Relaxed surfaces of BNi (Cmcm)

Miller indices refer to the conventional cell with roughly a = 2.9 Å, b = 7.3 Å, c = 3.0 Å. A slab's termination, or an adsorbate's site, needn't be the most stable one. Unless it was free, the lattice is the bulk crystal's, which may come from another functional.

A (010) slab (4 B and 4 Ni atoms), relaxed in RPBE:
8
Lattice="2.9739 0 0 0 2.9996 0 0 0 19.8625" pbc="T T F"
Ni 0 2.25 7.11
B 1.487 0.75 7.541
B 1.487 2.25 8.55
Ni 0 0.75 9.19
Ni 1.487 2.25 10.672
B 0 0.75 11.313
B 0 2.25 12.322
Ni 1.487 0.75 12.753

A (010) slab with H added as an adsorbate (16 B, 1 H and 16 Ni atoms), relaxed in RPBE with the first 16 atoms held:
33
Lattice="0 5.9991 0 -5.9478 -2.9996 0 0 0 19.8625" pbc="T T F"
Ni -2.974 -0.75 5.86
Ni -2.974 2.25 5.86
Ni 0 2.25 5.86
Ni 0 5.249 5.86
B -4.461 -2.25 6.291
B -4.461 0.75 6.291
B -1.487 0.75 6.291
B -1.487 3.749 6.291
B -4.461 -0.75 7.3
B -1.487 -0.75 7.3
B -4.461 2.25 7.3
B -1.487 2.25 7.3
Ni -2.974 0.75 7.94
Ni 0 0.75 7.94
Ni -2.974 3.749 7.94
Ni 0 3.749 7.94
Ni -4.462 -0.75 9.447
Ni -1.487 -0.75 9.448
Ni -4.461 2.25 9.393
Ni -1.488 2.25 9.392
B 0.001 0.749 10.027
B 0.001 3.75 10.027
B -2.975 0.742 10.096
B -2.975 3.757 10.096
B -2.975 2.25 11.025
B -5.929 -0.75 11.063
B -2.979 -0.75 11.088
B -0.02 5.249 11.069
Ni -4.541 0.822 11.519
Ni -1.409 0.823 11.515
Ni -4.541 3.677 11.519
Ni -1.409 3.676 11.515
H -3.03 -0.75 12.353

A (010) slab with H added as an adsorbate (16 B, 1 H and 16 Ni atoms), relaxed in RPBE with the first 16 atoms held:
33
Lattice="0 5.9991 0 -5.9478 -2.9996 0 0 0 19.8625" pbc="T T F"
Ni -2.974 -0.75 5.86
Ni -2.974 2.25 5.86
Ni 0 2.25 5.86
Ni 0 5.249 5.86
B -4.461 -2.25 6.291
B -4.461 0.75 6.291
B -1.487 0.75 6.291
B -1.487 3.749 6.291
B -4.461 -0.75 7.3
B -1.487 -0.75 7.3
B -4.461 2.25 7.3
B -1.487 2.25 7.3
Ni -2.974 0.75 7.94
Ni 0 0.75 7.94
Ni -2.974 3.749 7.94
Ni 0 3.749 7.94
Ni -4.448 -0.768 9.431
Ni -1.5 -0.732 9.431
Ni -1.5 2.231 9.431
Ni -4.448 2.268 9.431
B 0 0.75 9.987
B 0 3.749 10.037
B -2.945 0.75 10.124
B -3.002 3.749 10.124
B 0 2.262 11.016
B 0 5.237 11.016
B -2.974 -0.75 11.078
B -2.974 2.25 11.078
Ni -4.48 0.75 11.492
Ni -1.467 3.749 11.492
Ni -4.61 -2.25 11.591
Ni -1.338 0.75 11.591
H 0 0.75 12.633

A (010) slab with CO added as an adsorbate (16 B, 1 C, 16 Ni and 1 O atoms), relaxed in RPBE with the first 16 atoms held:
34
Lattice="0 5.9991 0 -5.9478 -2.9996 0 0 0 19.8625" pbc="T T F"
Ni -2.974 -0.75 5.86
Ni -2.974 2.25 5.86
Ni 0 2.25 5.86
Ni 0 5.249 5.86
B -4.461 -2.25 6.291
B -4.461 0.75 6.291
B -1.487 0.75 6.291
B -1.487 3.749 6.291
B -4.461 -0.75 7.3
B -1.487 -0.75 7.3
B -4.461 2.25 7.3
B -1.487 2.25 7.3
Ni -2.974 0.75 7.94
Ni 0 0.75 7.94
Ni -2.974 3.749 7.94
Ni 0 3.749 7.94
Ni -4.461 -0.793 9.449
Ni -1.487 -0.75 9.409
Ni -1.487 2.25 9.409
Ni -4.461 2.293 9.449
B -5.936 0.749 10.032
B -2.985 0.749 10.032
B -0.001 0.75 10.096
B -2.973 3.749 10.096
B -2.967 -0.749 11.049
B -2.966 2.248 11.048
B -0.007 2.251 11.048
B -0.007 5.248 11.048
Ni -4.461 0.749 11.458
Ni -1.545 0.749 11.482
Ni -1.428 3.749 11.482
Ni -4.46 3.747 11.71
C -4.463 3.733 13.533
O -4.466 3.721 14.685

A (010) slab with CO added as an adsorbate (16 B, 1 C, 16 Ni and 1 O atoms), relaxed in RPBE with the first 16 atoms held:
34
Lattice="0 5.9991 0 -5.9478 -2.9996 0 0 0 19.8625" pbc="T T F"
Ni -2.974 -0.75 5.86
Ni -2.974 2.25 5.86
Ni 0 2.25 5.86
Ni 0 5.249 5.86
B -4.461 -2.25 6.291
B -4.461 0.75 6.291
B -1.487 0.75 6.291
B -1.487 3.749 6.291
B -4.461 -0.75 7.3
B -1.487 -0.75 7.3
B -4.461 2.25 7.3
B -1.487 2.25 7.3
Ni -2.974 0.75 7.94
Ni 0 0.75 7.94
Ni -2.974 3.749 7.94
Ni 0 3.749 7.94
Ni -4.438 -0.75 9.442
Ni -4.453 2.25 9.393
Ni -1.492 2.25 9.404
Ni -1.504 -0.75 9.45
B -0.012 0.752 10.023
B -0.012 3.748 10.023
B -2.973 0.734 10.108
B -2.973 3.766 10.107
B -5.937 2.25 11.022
B -2.984 2.25 11.013
B -5.934 -0.75 11.051
B -2.939 -0.75 11.219
Ni -4.542 0.796 11.503
Ni -1.431 0.824 11.539
Ni -4.542 3.704 11.503
Ni -1.431 3.675 11.539
C -2.456 -0.75 12.694
O -2.381 -0.75 13.883
